Relaxed structures: Im-3m Ta(110) on P3221 SiO2(01-11)

8 cells of Ta(110) on 2 of SiO2(01-11), with [1-10] along [2-1-10]; the film is strained by +4.6% and +3.8% in the plane and −4.4% along its normal. The learned potential PET-MAD placed the film on the substrate, for up to three pairs of terminations. DFT then relaxed up to 6 Å on each side of the interface, with the rest of the substrate held and the rest of the film rigid, and the same atoms of each slab alone.

The interface (O72Si36Ta40), relaxed in r2SCAN+rVV10:
148
Lattice="4.874 0 0 0 13.6808 0 0 0 43.2" pbc="T T F"
O 3.545 5.478 6.945
O 1.108 12.318 6.945
O 1.809 3.472 7.744
O 4.245 10.313 7.744
Si 2.731 4.816 8.059
Si 0.294 11.656 8.059
O 4.761 1.616 8.209
O 2.324 8.456 8.209
Si 1.31 2.265 8.629
Si 3.747 9.106 8.629
O 2.303 0.99 8.757
O 1.646 5.864 8.848
O 4.74 7.83 8.757
O 4.083 12.705 8.848
Si 3.807 0.562 8.914
Si 1.37 7.403 8.914
O 3.58 4.306 9.417
O 1.143 11.146 9.417
O 1.1 2.708 10.19
O 3.537 9.549 10.19
O 4.152 0.84 10.86
Si 3.594 4.703 10.948
O 1.715 7.68 10.86
Si 1.157 11.543 10.948
O 4.586 5.973 11.232
O 2.149 12.813 11.232
Si 0.173 2.236 11.382
Si 2.61 9.077 11.382
O 2.179 5.136 11.583
O 4.616 11.976 11.583
O 4.017 3.386 11.811
Si 1.16 6.329 11.802
O 1.58 10.226 11.811
Si 3.597 13.17 11.802
O 1.107 1.922 12.637
O 3.544 8.762 12.637
O 1.107 6.646 13.378
O 3.544 13.487 13.378
Si 1.132 2.183 14.233
Si 3.569 9.024 14.233
O 4.112 5.115 14.381
O 1.675 11.955 14.381
O 2.092 3.444 14.553
O 4.529 10.285 14.553
Si 0.173 6.402 14.668
Si 2.61 13.242 14.668
O 4.529 2.519 14.783
O 2.092 9.36 14.783
O 1.675 0.849 14.956
O 4.112 7.689 14.956
Si 3.569 3.78 15.104
Si 1.132 10.621 15.104
O 1.107 6.158 15.959
O 3.544 12.998 15.959
O 3.544 4.042 16.699
O 1.107 10.882 16.699
Si 1.132 6.419 17.554
Si 3.569 13.259 17.554
O 1.675 2.51 17.703
O 4.112 9.351 17.703
O 4.529 0.84 17.875
O 2.092 7.68 17.875
Si 2.61 3.797 17.99
Si 0.173 10.638 17.99
O 4.529 6.755 18.105
O 2.092 13.595 18.105
O 1.675 5.085 18.277
O 4.112 11.925 18.277
Si 1.132 1.176 18.425
Si 3.569 8.016 18.425
O 3.544 3.553 19.28
O 1.107 10.393 19.28
O 1.107 1.437 20.021
O 3.544 8.277 20.021
Si 3.566 3.807 20.88
Si 1.137 10.657 20.883
O 4.127 13.583 20.993
O 1.67 6.729 21.073
O 4.519 5.075 21.207
O 2.102 11.915 21.198
Si 0.176 1.192 21.3
Si 2.609 8.023 21.329
O 2.08 4.13 21.413
O 4.536 10.999 21.438
O 4.112 2.472 21.583
O 1.682 9.315 21.584
Si 3.577 12.267 21.743
Si 1.126 5.379 21.773
O 1.194 0.975 22.528
O 3.475 7.75 22.668
O 3.559 12.605 23.325
O 1.087 5.563 23.389
Si 1.024 1.21 24.116
O 3.905 4.115 24.225
Si 3.721 8.108 24.226
O 4.816 9.276 24.279
O 1.882 10.926 24.348
O 4.352 1.527 24.413
Si 0.075 5.275 24.613
Si 2.62 12.333 24.606
O 1.945 2.418 24.677
O 1.493 13.504 24.831
O 4.246 6.73 24.98
O 2.357 8.465 25.044
Si 3.501 2.762 25.162
Si 1.205 9.723 25.269
O 3.497 12.3 25.987
O 0.776 4.959 26.06
Ta 4.644 6.653 27.372
Ta 4.657 13.449 27.401
Ta 4.604 3.318 27.483
Ta 2.284 4.968 27.538
Ta 2.2 8.373 27.469
Ta 4.795 9.98 27.537
Ta 2.325 1.629 27.578
Ta 2.213 11.713 27.608
Ta 4.641 1.516 29.629
Ta 4.634 11.806 29.636
Ta 2.228 3.239 29.675
Ta 4.665 4.978 29.671
Ta 2.229 6.666 29.67
Ta 4.653 8.32 29.66
Ta 2.215 10.041 29.71
Ta 2.203 13.507 29.659
Ta 2.189 1.517 31.886
Ta 4.626 3.227 31.886
Ta 2.189 4.937 31.886
Ta 4.626 6.647 31.886
Ta 2.189 8.357 31.886
Ta 4.626 10.067 31.886
Ta 2.189 11.777 31.886
Ta 4.626 13.488 31.886
Ta 4.628 1.515 34.161
Ta 2.191 3.225 34.161
Ta 4.628 4.936 34.161
Ta 2.191 6.646 34.161
Ta 4.628 8.356 34.161
Ta 2.191 10.066 34.161
Ta 4.628 11.776 34.161
Ta 2.191 13.486 34.161
Ta 2.201 1.514 36.253
Ta 4.639 3.224 36.253
Ta 2.201 4.934 36.253
Ta 4.639 6.644 36.253
Ta 2.201 8.354 36.253
Ta 4.639 10.064 36.253
Ta 2.201 11.774 36.253
Ta 4.639 13.484 36.253

The strained slab of Im-3m Ta(110) alone (Ta40), relaxed in r2SCAN+rVV10:
40
Lattice="4.874 0 0 0 13.6808 0 0 0 22.4" pbc="T T F"
Ta 2.254 1.533 6.858
Ta 4.691 3.242 6.857
Ta 2.254 4.952 6.858
Ta 4.691 6.662 6.858
Ta 2.253 8.374 6.858
Ta 4.691 10.083 6.857
Ta 2.254 11.792 6.858
Ta 4.692 13.503 6.858
Ta 4.689 1.533 8.968
Ta 2.252 3.243 8.969
Ta 4.689 4.953 8.968
Ta 2.252 6.663 8.967
Ta 4.689 8.373 8.968
Ta 2.252 10.083 8.969
Ta 4.69 11.793 8.968
Ta 2.253 13.503 8.968
Ta 2.248 1.533 11.198
Ta 4.685 3.243 11.198
Ta 2.248 4.953 11.198
Ta 4.685 6.663 11.198
Ta 2.248 8.373 11.198
Ta 4.685 10.083 11.198
Ta 2.248 11.793 11.198
Ta 4.685 13.503 11.198
Ta 4.688 1.531 13.473
Ta 2.251 3.241 13.473
Ta 4.688 4.952 13.473
Ta 2.251 6.662 13.473
Ta 4.688 8.372 13.473
Ta 2.251 10.082 13.473
Ta 4.688 11.792 13.473
Ta 2.251 13.502 13.473
Ta 2.261 1.53 15.565
Ta 4.698 3.24 15.565
Ta 2.261 4.95 15.565
Ta 4.698 6.66 15.565
Ta 2.261 8.37 15.565
Ta 4.698 10.08 15.565
Ta 2.261 11.79 15.565
Ta 4.698 13.5 15.565
